Relaxed structures: Pnma LaBO3(101) on P63mc ZnO(10-10)

1 cell of LaBO3(101) on 3 of ZnO(10-10), with [010] along [0001]; the film is strained by +1.8% and −3.8% in the plane and +1.0% along its normal. The learned potential PET-MAD placed the film on the substrate, for up to three pairs of terminations. DFT then relaxed up to 6 Å on each side of the interface, with the rest of the substrate held and the rest of the film rigid, and the same atoms of each slab alone.

The interface (16 B, 16 La, 96 O and 48 Zn atoms), relaxed in r2SCAN+rVV10:
176
Lattice="0 5.2019 0 -9.6961 0 0 0 0 53.76" pbc="T T F"
O -8.083 3.217 6.747
O -4.851 3.217 6.747
O -1.619 3.217 6.747
Zn -8.087 5.027 7.07
Zn -4.855 5.027 7.07
Zn -1.623 5.027 7.07
Zn -6.467 2.608 7.549
Zn -3.235 2.608 7.549
Zn -0.003 2.608 7.549
O -6.471 0.644 7.675
O -3.239 0.644 7.675
O -0.007 0.644 7.675
O -6.465 3.235 9.505
O -3.233 3.235 9.505
O -0.001 3.235 9.505
Zn -6.465 5.194 9.578
Zn -3.233 5.194 9.578
Zn -0.001 5.194 9.578
Zn -8.081 2.624 10.422
Zn -4.849 2.624 10.422
Zn -1.617 2.624 10.422
O -8.081 0.644 10.454
O -4.849 0.644 10.454
O -1.617 0.644 10.454
Zn -8.08 0.002 12.308
Zn -4.848 0.002 12.308
Zn -1.616 0.002 12.308
O -8.08 3.228 12.308
O -4.848 3.228 12.308
O -1.616 3.228 12.308
O -6.464 0.627 13.241
O -3.232 0.627 13.241
O 0 0.627 13.241
Zn -6.464 2.603 13.241
Zn -3.232 2.603 13.241
Zn 0 2.603 13.241
Zn -6.464 0.002 15.107
Zn -3.232 0.002 15.107
Zn 0 0.002 15.107
O -6.464 3.228 15.107
O -3.232 3.228 15.107
O 0 3.228 15.107
O -8.08 0.627 16.04
O -4.848 0.627 16.04
O -1.616 0.627 16.04
Zn -8.08 2.603 16.04
Zn -4.848 2.603 16.04
Zn -1.616 2.603 16.04
Zn -8.08 0.002 17.906
Zn -4.848 0.002 17.906
Zn -1.616 0.002 17.906
O -8.08 3.228 17.906
O -4.848 3.228 17.906
O -1.616 3.228 17.906
O -6.464 0.627 18.839
O -3.232 0.627 18.839
O 0 0.627 18.839
Zn -6.464 2.603 18.839
Zn -3.232 2.603 18.839
Zn 0 2.603 18.839
Zn -6.464 0.002 20.705
Zn -3.232 0.002 20.705
Zn 0 0.002 20.705
O -6.464 3.228 20.705
O -3.232 3.228 20.705
O 0 3.228 20.705
O -8.08 0.627 21.638
O -4.848 0.627 21.638
O -1.616 0.627 21.638
Zn -8.08 2.603 21.638
Zn -4.848 2.603 21.638
Zn -1.616 2.603 21.638
Zn -8.179 0 23.488
Zn -4.804 0.002 23.502
Zn -1.591 0.009 23.523
O -8.102 3.228 23.516
O -4.881 3.224 23.515
O -1.555 3.233 23.495
O -6.495 0.627 24.238
Zn -3.213 2.585 24.291
O -3.199 0.63 24.445
Zn -6.506 2.565 24.448
O -0.027 0.624 24.542
Zn -9.668 2.596 24.491
Zn -6.569 5.084 26.019
O -3.167 3.279 26.146
Zn -3.229 0.018 26.394
O -6.533 3.15 26.376
O -9.68 3.246 26.4
Zn -9.67 0.027 26.496
O -4.996 0.582 26.87
Zn -4.768 2.49 26.864
Zn -1.642 2.494 26.939
O -7.955 0.597 27.111
O -1.634 0.66 27.414
Zn -8.152 2.515 27.407
O -4.035 2.251 28.779
La -6.134 0.665 29.127
O -4.03 4.61 29.149
B -4.593 3.39 29.322
O -8.444 2.126 29.361
O -8.215 4.968 29.803
La -2.346 0.831 29.933
O -5.817 3.294 29.932
B -8.874 0.949 29.959
O -1.649 3.52 30.433
O -0.191 1.006 30.883
B -2.619 3.484 31.399
O -5.76 0.751 31.529
La -9.146 3.494 31.482
O -3.187 2.292 31.794
O -3.131 4.65 31.914
B -6.918 0.822 32.248
La -5.392 3.465 32.401
O -7.47 2.035 32.588
O -7.475 4.871 32.757
O -0.63 2.281 33.543
O -0.631 4.652 33.534
La -2.705 0.875 33.866
B -1.171 3.468 33.983
O -4.945 2.052 34.368
O -4.901 4.88 34.401
La -8.67 0.861 34.685
O -2.3 3.464 34.744
B -5.484 0.861 34.798
O -8.058 3.454 35.321
O -6.499 0.869 35.709
B -9.074 3.468 36.232
O -2.562 0.856 36.283
La -5.886 3.468 36.347
O -9.652 4.655 36.627
O -9.616 2.28 36.663
B -3.686 0.867 37.049
La -2.145 3.467 37.17
O -4.246 2.052 37.477
O -4.216 4.886 37.515
O -7.088 2.276 38.343
O -7.123 4.643 38.311
La -9.193 0.863 38.652
B -7.652 3.458 38.773
O -1.726 2.052 39.161
O -1.682 4.88 39.194
La -5.451 0.861 39.478
O -8.777 3.464 39.537
B -2.264 0.861 39.591
O -4.838 3.454 40.114
O -3.28 0.869 40.502
B -5.854 3.468 41.025
O -9.039 0.856 41.076
La -2.667 3.468 41.141
O -6.433 4.655 41.42
O -6.397 2.28 41.456
B -0.466 0.867 41.842
La -8.644 3.466 41.95
O -1 2.058 42.284
O -1.002 4.885 42.304
O -3.847 2.277 43.13
O -3.859 4.648 43.112
La -5.941 0.858 43.413
B -4.397 3.462 43.535
O -8.166 2.045 43.983
O -8.164 4.876 43.985
O -5.578 3.465 44.245
B -8.716 0.86 44.425
La -2.223 0.858 44.429
O -1.468 3.461 45.061
O -9.687 0.86 45.377
O -5.74 0.867 45.828
B -2.601 3.459 45.846
La -8.959 3.459 45.86
O -3.226 4.637 46.15
O -3.21 2.279 46.171
La -5.327 3.454 46.526
B -6.874 0.86 46.637
O -7.371 2.081 47.012
O -7.363 4.833 47.004

The strained slab of Pnma LaBO3(101) alone (16 B, 16 La and 48 O atoms), relaxed in r2SCAN+rVV10:
80
Lattice="0 5.2019 0 -9.6961 0 0 0 0 32" pbc="T T F"
O -3.976 2.254 6.899
O -3.983 4.702 6.904
B -4.476 3.476 7.269
La -6.028 0.881 7.377
O -8.141 2.053 7.73
O -8.127 4.901 7.746
B -8.747 0.876 8.062
La -2.39 0.876 8.053
O -5.618 3.469 8.063
O -1.666 3.475 8.535
O -0.184 0.873 8.848
La -9.123 3.476 9.481
B -2.636 3.476 9.491
O -5.756 0.872 9.671
O -3.181 2.289 9.936
O -3.183 4.662 9.935
B -6.94 0.874 10.375
La -5.402 3.475 10.495
O -7.494 2.061 10.771
O -7.485 4.889 10.791
O -0.646 2.28 11.617
O -0.652 4.658 11.608
La -2.708 0.872 11.968
B -1.184 3.469 12.053
O -4.955 2.056 12.457
O -4.911 4.884 12.489
La -8.681 0.865 12.774
O -2.311 3.468 12.832
B -5.494 0.865 12.887
O -8.068 3.457 13.41
O -6.51 0.873 13.797
B -9.084 3.472 14.32
O -2.572 0.859 14.372
La -5.897 3.472 14.436
O -9.662 4.659 14.716
O -9.626 2.284 14.752
B -3.696 0.871 15.138
La -2.155 3.471 15.259
O -4.256 2.056 15.566
O -4.227 4.89 15.604
O -7.098 2.28 16.431
O -7.133 4.647 16.399
La -9.203 0.866 16.741
B -7.663 3.462 16.861
O -1.736 2.056 17.25
O -1.692 4.884 17.282
La -5.461 0.865 17.567
O -8.787 3.468 17.625
B -2.275 0.865 17.68
O -4.849 3.457 18.203
O -3.29 0.873 18.59
B -5.865 3.472 19.113
O -9.049 0.859 19.165
La -2.677 3.472 19.229
O -6.407 2.284 19.545
O -6.443 4.659 19.509
B -0.477 0.871 19.931
La -8.654 3.47 20.038
O -1.011 2.062 20.372
O -1.012 4.889 20.392
O -3.857 2.281 21.218
O -3.869 4.652 21.2
La -5.951 0.862 21.501
B -4.408 3.466 21.624
O -8.176 2.049 22.071
O -8.175 4.88 22.073
O -5.588 3.469 22.334
B -8.726 0.864 22.514
La -2.233 0.862 22.517
O -1.478 3.465 23.149
O -0.001 0.864 23.465
O -5.75 0.871 23.916
La -8.969 3.463 23.949
B -2.611 3.462 23.934
O -3.236 4.641 24.238
O -3.221 2.283 24.259
La -5.338 3.457 24.615
B -6.884 0.863 24.725
O -7.381 2.085 25.101
O -7.373 4.837 25.092
